Relaxed point defects in GaAl3N4 (Pm)

Each is one defect in a periodic cell, named by the atoms that it adds and removes. Nearby atoms may have rearranged, and its site needn't be the most stable one. Unless it was free, the lattice is the bulk crystal's, which may come from another functional.

Si in place of one Al atom (Al23Ga8N32Si, charge -1), loosely relaxed in r2SCAN:
64
Lattice="-5.0346 6.2501 -5.4108 -5.0346 -6.2501 -5.4108 -5.0418 6.2501 5.4104" pbc="T T T"
N -8.202 -1.584 -8.129
Al -10.085 1.563 -8.097
N -8.207 1.562 -8.136
Al -7.508 1.564 -6.387
Al -7.54 -1.558 -6.349
N -10.704 1.563 -6.34
Al -12.555 4.721 -6.316
Al -7.541 4.688 -6.349
N -10.67 4.781 -6.308
N -8.084 0.015 -5.451
N -8.085 3.113 -5.452
Ga -5.046 -3.123 -5.384
Ga -10.061 3.165 -5.428
Ga -5.046 6.251 -5.382
N -5.654 0.006 -3.653
N -5.655 3.12 -3.652
Al -7.555 -3.115 -3.615
Al -7.554 0.013 -3.636
N -10.701 3.131 -3.579
Al -7.555 3.114 -3.637
Al -12.647 6.238 -3.584
Al -7.554 6.242 -3.613
N -5.664 -3.119 -3.525
N -5.663 6.244 -3.523
N -10.784 6.214 -3.412
Si -10.021 7.819 -3.029
N -8.214 1.564 -2.763
Al -5.046 1.563 -2.79
N -8.162 -1.547 -2.717
Al -5.057 -1.515 -2.689
N -3.169 -1.538 -2.718
Al -10.092 1.564 -2.735
N -3.133 1.563 -2.729
Al -5.056 4.64 -2.687
Al -10.071 4.661 -2.687
N -8.161 4.674 -2.717
N -8.206 7.813 -2.695
N -10.631 7.812 -1.153
N -5.784 1.559 -1.135
N -10.684 1.563 -0.952
Al -7.606 1.562 -0.955
Al -2.496 1.564 -0.92
N -5.633 4.591 -0.895
N -10.691 4.667 -0.941
Al -7.519 4.654 -0.905
Al -7.552 7.813 -0.903
N -10.693 10.962 -0.938
Ga -10.055 6.261 -0.089
Ga -10.057 9.365 -0.089
N -8.128 0.01 0.008
N -2.99 -0.019 -0.02
N -8.128 3.116 0.008
N -2.984 3.148 -0.023
N -8.091 6.239 -0.02
Ga -5.025 6.21 -0.017
N -8.093 9.387 -0.021
Ga -4.976 0.252 0.11
Ga -4.971 2.865 0.117
Al -7.615 3.139 1.828
Al -7.568 6.245 1.798
N -5.667 6.248 1.832
Al -7.568 9.382 1.797
N -5.756 3.168 2.012
Al -5.039 4.719 2.726

Si in place of one Al atom (Al59Ga20N80Si, charge +1), relaxed in r2SCAN:
160
Lattice="0 12.5002 0 -10.0728 6.2501 -5.411 -5.0453 6.2501 10.821" pbc="T T T"
Al -7.583 6.264 -3.592
N -10.7 9.376 -3.565
Al -7.583 9.363 -3.592
N -10.698 12.5 -3.567
Al -7.567 12.501 -3.604
N -10.698 15.625 -3.567
Al -7.567 15.626 -3.603
N -10.699 18.749 -3.565
Al -5.036 4.687 -2.696
Al -10.097 7.813 -2.706
N -8.192 7.813 -2.709
Si -5.041 7.813 -2.708
Al -10.078 10.937 -2.711
N -8.166 10.931 -2.715
Al -5.036 10.939 -2.696
Al -10.077 14.063 -2.709
N -8.174 14.063 -2.714
Al -10.078 17.188 -2.711
N -8.166 17.196 -2.714
N -5.643 7.812 -1.05
N -5.677 4.688 -0.948
Al -2.521 4.683 -0.911
N -10.715 7.812 -0.939
Al -7.578 7.812 -0.926
Al -2.537 7.813 -0.897
N -10.709 10.936 -0.946
Al -7.567 10.94 -0.911
N -5.677 10.936 -0.947
Al -2.521 10.942 -0.911
N -10.711 14.062 -0.945
Al -7.567 14.062 -0.913
N -5.677 14.062 -0.95
Al -2.525 14.063 -0.914
N -10.709 17.189 -0.946
Al -7.567 17.185 -0.911
Ga -0.001 0.001 0.003
N -3.077 3.126 -0.002
Ga -0.001 3.124 0.003
Ga -5.032 6.233 -0.005
N -8.104 6.257 -0.006
N -3.081 6.251 -0.003
Ga -0.006 6.252 -0.002
Ga -10.077 9.375 0.005
N -8.104 9.368 -0.006
Ga -5.032 9.391 -0.004
N -3.081 9.374 -0.003
Ga -0.006 9.373 -0.002
Ga -10.079 12.5 0.003
N -8.115 12.499 -0.001
Ga -5.038 12.506 0.002
N -3.077 12.499 -0.002
Ga -10.078 15.625 0.003
N -8.115 15.626 -0.001
Ga -5.038 15.619 0.002
Ga -10.077 18.75 0.005
Al -2.53 3.126 1.812
Al -2.526 6.25 1.817
Al -7.569 6.253 1.81
N -5.664 6.258 1.825
Al -7.569 9.372 1.81
N -5.665 9.368 1.826
Al -2.526 9.375 1.817
Al -12.607 12.499 1.813
N -10.706 12.5 1.849
Al -7.567 12.499 1.81
N -5.665 12.5 1.842
Al -2.53 12.499 1.812
Al -12.607 15.627 1.813
N -10.705 15.626 1.849
Al -7.567 15.626 1.81
N -5.665 15.625 1.842
Al -12.602 18.75 1.813
Al -12.602 21.876 1.813
N -10.701 9.378 1.851
N -10.701 18.748 1.851
Al -5.043 4.688 2.695
N -3.142 4.69 2.701
N -8.181 7.813 2.7
Al -5.04 7.813 2.696
N -3.14 7.813 2.7
N -13.223 10.936 2.704
Al -10.083 10.941 2.705
N -8.181 10.936 2.699
Al -5.043 10.937 2.695
N -3.142 10.936 2.701
N -13.22 14.063 2.703
Al -10.082 14.063 2.693
N -8.181 14.063 2.7
Al -5.041 14.063 2.699
N -3.139 14.063 2.702
N -13.223 17.191 2.704
Al -10.082 17.185 2.705
N -8.18 17.19 2.699
N -13.221 20.313 2.701
Al -10.082 20.313 2.703
Al -2.528 4.687 4.5
Al -7.563 7.813 4.495
N -5.675 7.812 4.458
Al -2.527 7.812 4.501
Al -12.61 10.936 4.5
N -10.717 10.948 4.482
Al -7.565 10.934 4.493
N -5.679 10.936 4.46
Al -2.528 10.938 4.5
Al -12.609 14.063 4.495
N -10.719 14.063 4.465
Al -7.562 14.064 4.49
N -5.679 14.062 4.463
Al -2.533 14.062 4.503
Al -12.61 17.19 4.5
N -10.717 17.178 4.482
Al -7.565 17.193 4.493
N -5.679 17.188 4.46
Al -12.604 20.313 4.496
N -10.716 20.313 4.469
Ga -5.04 6.25 5.409
N -3.079 6.249 5.413
Ga -10.076 9.375 5.41
N -8.118 9.376 5.409
Ga -5.04 9.374 5.409
N -3.079 9.375 5.413
N -13.146 12.502 5.419
Ga -10.073 12.513 5.396
N -8.123 12.503 5.411
Ga -5.045 12.499 5.409
N -3.085 12.499 5.416
N -13.146 15.625 5.419
Ga -10.073 15.614 5.396
N -8.123 15.624 5.411
Ga -5.045 15.625 5.409
N -3.085 15.626 5.416
N -13.163 18.754 5.408
Ga -10.076 18.752 5.41
N -8.118 18.751 5.409
N -13.163 21.873 5.408
Al -7.57 9.373 7.218
Al -7.581 12.486 7.212
Al -7.581 15.641 7.212
Al -7.57 18.754 7.218
N -5.671 6.249 7.254
N -5.671 9.377 7.254
N -5.69 12.509 7.26
N -10.676 12.595 7.307
N -10.676 15.531 7.307
N -5.69 15.617 7.26
N -10.708 18.734 7.254
N -10.708 21.892 7.254
Al -5.048 7.813 8.109
N -8.19 10.942 8.111
Al -5.052 10.939 8.111
N -8.301 14.064 8.11
Al -5.042 14.063 8.107
N -8.19 17.185 8.111
Al -5.051 17.187 8.111
Al -10.089 20.313 8.109
N -8.187 20.313 8.108
N -5.679 7.812 9.876
N -5.681 10.936 9.876
N -5.704 14.062 9.86
N -5.681 17.189 9.876
